Relaxed crystal structures

Rb2Zn3O4 (C2/c), relaxed in HSE06:
{"group": "C2/c", "cell": {"a": 15.305, "b": 6.531, "c": 5.765, "beta": 101.64}, "sites": [["Rb", "8f", 0.1166, 0.1351, 0.5002], ["Zn", "4e", 0, 0.5159, 0.25], ["Zn", "8f", 0.195, 0.3841, 0.0892], ["O", "8f", 0.0647, 0.3449, 0.0418], ["O", "8f", 0.2408, 0.3816, 0.7915]]}

Rb2Zn3S4 (Ibam), relaxed in HSE06:
{"group": "Ibam", "cell": {"a": 5.806, "b": 11.182, "c": 13.627}, "sites": [["Rb", "8j", 0.2345, 0.3784, 0], ["Zn", "4a", 0, 0, 0.25], ["Zn", "8g", 0, 0.2758, 0.25], ["S", "16k", 0.2202, 0.1335, 0.1523]]}

Cs2Zn3S4 (Ibam), relaxed in HSE06:
{"group": "Ibam", "cell": {"a": 5.881, "b": 11.406, "c": 14.066}, "sites": [["Cs", "8j", 0.235, 0.3789, 0], ["Zn", "4a", 0, 0, 0.25], ["Zn", "8g", 0, 0.2748, 0.25], ["S", "16k", 0.2189, 0.1342, 0.1577]]}

Fr2Zn3S4 (Ibam), relaxed in HSE06:
{"group": "Ibam", "cell": {"a": 5.92, "b": 11.498, "c": 14.271}, "sites": [["Fr", "8j", 0.2367, 0.3786, 0], ["Zn", "4a", 0, 0, 0.25], ["Zn", "8g", 0, 0.2746, 0.25], ["S", "16k", 0.2185, 0.1344, 0.1601]]}

Cs2Zn3S4 (C2/c), relaxed in HSE06:
{"group": "C2/c", "cell": {"a": 18.352, "b": 7.849, "c": 6.726, "beta": 99.2}, "sites": [["Cs", "8f", 0.1126, 0.152, 0.5171], ["Zn", "4e", 0, 0.5038, 0.25], ["Zn", "8f", 0.1972, 0.3881, 0.0824], ["S", "8f", 0.0677, 0.3459, 0.0322], ["S", "8f", 0.2465, 0.3844, 0.7871]]}

Cs2Zn3S4 (Ccce), relaxed in HSE06:
{"group": "Ccce", "origin": 1, "cell": {"a": 14.131, "b": 5.892, "c": 11.364}, "sites": [["Cs", "8h", 0.25, 0.25, 0.3789], ["Zn", "4a", 0, 0, 0], ["Zn", "8g", 0, 0, 0.2751], ["S", "16i", 0.0919, 0.2198, 0.134]]}

Cs2Zn3S4 (P42/mcm), relaxed in HSE06:
{"group": "P4_2/mcm", "cell": {"a": 5.773, "c": 14.039}, "sites": [["Cs", "4j", 0.2539, 0.2539, 0.5], ["Zn", "2b", 0, 0, 0.25], ["Zn", "4e", 0, 0.5, 0.25], ["S", "8o", 0.2407, 0.2407, 0.1582]]}

Cs2Zn3S4 (P2/c), relaxed in HSE06:
{"group": "P2/c", "cell": {"a": 7.612, "b": 5.876, "c": 11.389, "beta": 111.91}, "sites": [["Cs", "2f", 0.5, 0.4845, 0.75], ["Cs", "2d", 0.5, 0, 0], ["Zn", "2e", 0, 0.2506, 0.25], ["Zn", "4g", -0.0001, 0.2497, 0.5247], ["S", "4g", 0.1838, 0.4704, 0.4295], ["S", "4g", 0.1841, 0.0308, 0.1622]]}

Cs2Zn3O4 (C2/c), relaxed in HSE06:
{"group": "C2/c", "cell": {"a": 15.695, "b": 6.746, "c": 5.834, "beta": 101.08}, "sites": [["Cs", "8f", 0.113, 0.1474, 0.5087], ["Zn", "4e", 0, 0.5142, 0.25], ["Zn", "8f", 0.1975, 0.3869, 0.0911], ["O", "8f", 0.0694, 0.3675, 0.0406], ["O", "8f", 0.2436, 0.3841, 0.7983]]}

Cs2Zn3O4 (Ibam), relaxed in HSE06:
{"group": "Ibam", "cell": {"a": 5.247, "b": 9.729, "c": 12.246}, "sites": [["Cs", "8j", 0.2507, 0.3775, 0], ["Zn", "4a", 0, 0, 0.25], ["Zn", "8g", 0, 0.2891, 0.25], ["O", "16k", 0.2097, 0.1388, 0.1688]]}
